Relaxed structures: Cmcm Sr2Ta2O7(010) on C2/c ZrMo2O8(001)

2 cells of Sr2Ta2O7(010) on 1 of ZrMo2O8(001), with [101] along [1-10]; the film is strained by +0.9% and −0.7% in the plane and +0.1% along its normal. The learned potential PET-MAD placed the film on the substrate, for up to three pairs of terminations. DFT then relaxed up to 6 Å on each side of the interface, with the rest of the substrate held and the rest of the film rigid, and the same atoms of each slab alone.

The interface (12 Mo, 104 O, 16 Sr, 16 Ta and 6 Zr atoms), relaxed in r2SCAN+rVV10:
154
Lattice="6.9537 0 0 2.5202 6.481 0 0 0 57.6" pbc="T T F"
O 4.474 0.001 6.549
O 7.08 1.477 6.718
O 8.525 4.081 7.335
O 5.857 3.843 7.502
O 4.037 5.753 7.52
Mo 7.239 2.905 7.817
Zr 8.943 6.142 7.786
Mo 5.728 6.415 7.796
O 2.803 1.538 8.174
O 6.605 1.325 9.035
O 7.09 5.941 8.989
O 7.4 3.368 9.769
O 2.419 5.29 9.807
O 3.978 3.043 10.405
O 5.205 5.462 10.595
Mo 6.64 1.821 10.926
Mo 3.69 4.602 10.963
Zr 7.308 5.13 10.958
O 5.271 0.741 11.223
O 0.993 0.944 11.524
O 6.466 3.333 12.013
O 2.004 4.552 12.126
O 4.188 4.441 12.901
O 6.68 5.66 13.014
O 2.688 1.522 13.563
O 5.378 1.754 13.835
Mo 2.485 4.364 14.041
Mo 4.015 0.654 14.139
Zr 5.841 3.804 14.09
O 7.919 3.492 14.346
O 9.11 5.916 14.617
O 3.807 3.694 15.167
O 5.846 5.575 15.28
O 4.014 1.17 16.055
O 6.053 3.051 16.168
O 0.75 0.829 16.718
O 1.94 3.253 16.989
Zr 4.019 2.941 17.245
Mo 5.845 6.091 17.196
Mo 7.375 2.381 17.294
O 4.482 4.991 17.5
O 7.172 5.223 17.772
O 3.18 1.085 18.321
O 5.671 2.304 18.434
O 0.902 2.193 19.209
O 3.394 3.412 19.322
O 8.886 5.759 19.855
O 4.616 5.985 20.147
Mo 6.141 2.128 20.344
Zr 2.552 1.559 20.404
Mo 3.248 4.889 20.439
O 4.631 1.259 20.654
O 5.85 3.671 20.956
O 7.422 1.401 21.472
O 2.501 3.34 21.567
O 3.272 5.376 22.352
O 2.794 0.835 22.454
Zr 0.575 0.668 23.506
Mo 2.501 3.82 23.498
O 5.476 0.979 23.587
O 6.467 5.159 23.63
O 7.973 2.812 23.737
Mo 3.796 0.349 23.912
O 3.809 2.901 24.101
O 2.304 5.269 24.53
O 2.1 0.501 24.798
Sr 6.833 3.929 25.801
O 4.338 0.095 25.956
O 6.703 1.479 26.236
O 2.11 3.056 26.34
O 4.597 4.686 26.478
Sr 2.027 0.682 27.174
Ta 5.502 0.695 27.351
Ta 3.283 3.898 27.451
O 9.054 5.536 27.71
O 4.299 2.19 27.828
O 6.68 6.264 29.002
O 6.589 1.37 29.089
O 2.038 3.033 29.12
O 4.247 4.671 29.206
Ta 7.776 2.247 30.326
Ta 5.559 5.477 30.321
Sr 9.019 5.479 30.346
Sr 4.299 2.245 30.375
O 1.938 0.627 30.535
O 6.653 3.852 30.54
O 6.581 1.421 31.82
O 1.991 3.044 31.821
O 4.364 4.661 31.82
O 6.728 6.285 31.821
O 4.285 2.232 33.094
O 9.022 5.473 33.094
Sr 1.917 0.614 33.263
Ta 5.395 0.612 33.321
Ta 3.178 3.853 33.321
Sr 6.654 3.854 33.263
O 6.606 1.457 34.525
O 1.969 3.009 34.527
O 4.389 4.698 34.525
O 6.706 6.249 34.527
O 1.918 0.614 35.866
O 6.655 3.855 35.866
Ta 7.762 2.235 36.166
Ta 5.545 5.476 36.166
O 6.646 1.458 37.441
O 1.925 3.011 37.442
O 4.429 4.699 37.441
O 6.662 6.251 37.442
Sr 4.286 2.235 37.615
Sr 9.023 5.475 37.615
Sr 7.762 2.233 39.623
Sr 5.545 5.473 39.623
O 3.17 1.456 39.799
O 5.402 3.009 39.801
O 7.907 4.697 39.799
O 3.185 6.25 39.801
Ta 4.285 2.232 41.075
Ta 9.022 5.473 41.075
O 5.397 0.615 41.375
O 3.18 3.855 41.375
O 3.131 1.456 42.717
O 5.444 3.009 42.716
O 7.868 4.696 42.717
O 3.228 6.25 42.716
Ta 1.918 0.613 43.921
Ta 6.655 3.854 43.921
Sr 5.395 0.614 43.978
Sr 3.178 3.854 43.978
O 7.764 2.234 44.145
O 5.548 5.474 44.145
O 3.099 1.424 45.423
O 5.473 3.041 45.422
O 7.836 4.665 45.423
O 3.256 6.281 45.422
O 5.394 0.612 46.696
O 3.177 3.853 46.696
Ta 4.289 2.234 46.917
Sr 7.769 2.237 46.888
Sr 5.552 5.477 46.888
Ta 9.026 5.475 46.917
O 3.092 1.416 48.145
O 5.489 3.057 48.137
O 7.829 4.657 48.145
O 3.272 6.298 48.137
O 7.767 2.236 49.486
O 5.55 5.476 49.486
Ta 1.917 0.612 49.865
Ta 6.654 3.852 49.865
Sr 5.389 0.612 50.468
Sr 3.172 3.852 50.468
O 3.11 1.428 50.98
O 5.453 3.031 50.967
O 7.847 4.668 50.98
O 3.236 6.271 50.967

The strained slab of Cmcm Sr2Ta2O7(010) alone (56 O, 16 Sr and 16 Ta atoms), relaxed in r2SCAN+rVV10:
88
Lattice="6.9537 0 0 2.5202 6.481 0 0 0 38.4" pbc="T T F"
O 6.506 1.394 6.827
O 4.301 4.617 6.827
O 1.906 3.007 6.893
O 6.658 6.226 6.893
Sr 1.833 0.563 7.255
Sr 6.566 3.801 7.36
Ta 5.342 0.583 7.979
Ta 3.124 3.825 7.979
O 4.247 2.213 8.354
O 9.022 5.48 8.359
O 6.552 1.439 9.668
O 2.005 3.077 9.722
O 4.36 4.642 9.668
O 6.761 6.29 9.722
Sr 4.269 2.229 10.945
Ta 7.743 2.23 10.918
Ta 5.53 5.466 10.918
Sr 9.008 5.471 10.947
O 1.894 0.603 11.118
O 6.635 3.846 11.144
O 6.564 1.415 12.411
O 1.974 3.038 12.413
O 4.347 4.655 12.411
O 6.711 6.279 12.413
O 4.268 2.227 13.686
O 9.005 5.467 13.686
Sr 1.9 0.608 13.855
Ta 5.377 0.606 13.913
Ta 3.16 3.847 13.913
Sr 6.637 3.848 13.855
O 6.589 1.451 15.117
O 1.951 3.003 15.118
O 4.372 4.692 15.117
O 6.688 6.243 15.118
O 1.901 0.608 16.458
O 6.638 3.849 16.458
Ta 7.745 2.229 16.758
Ta 5.528 5.47 16.758
O 6.628 1.452 18.032
O 1.908 3.005 18.033
O 4.412 4.692 18.032
O 6.644 6.245 18.033
Sr 4.269 2.229 18.207
Sr 9.006 5.469 18.207
Sr 7.745 2.227 20.215
Sr 5.528 5.467 20.215
O 3.153 1.45 20.391
O 5.385 3.003 20.393
O 7.89 4.691 20.391
O 3.168 6.244 20.393
Ta 4.267 2.227 21.667
Ta 9.004 5.467 21.667
O 5.38 0.609 21.966
O 3.163 3.849 21.966
O 3.114 1.45 23.308
O 5.427 3.003 23.308
O 7.851 4.69 23.308
O 3.21 6.244 23.308
Ta 1.9 0.607 24.512
Ta 6.637 3.848 24.512
Sr 5.377 0.608 24.57
Sr 3.161 3.848 24.57
O 7.747 2.228 24.737
O 5.53 5.468 24.737
O 3.082 1.418 26.015
O 5.455 3.035 26.014
O 7.819 4.659 26.015
O 3.238 6.275 26.014
O 5.376 0.606 27.288
O 3.16 3.847 27.288
Ta 4.272 2.228 27.509
Sr 7.752 2.231 27.48
Sr 5.535 5.471 27.48
Ta 9.009 5.469 27.509
O 3.075 1.41 28.737
O 5.471 3.051 28.729
O 7.811 4.651 28.737
O 3.254 6.292 28.729
O 7.749 2.23 30.078
O 5.532 5.47 30.078
Ta 1.9 0.606 30.457
Ta 6.637 3.846 30.457
Sr 5.371 0.606 31.059
Sr 3.154 3.846 31.059
O 3.093 1.422 31.571
O 5.436 3.025 31.558
O 7.83 4.662 31.571
O 3.219 6.265 31.558
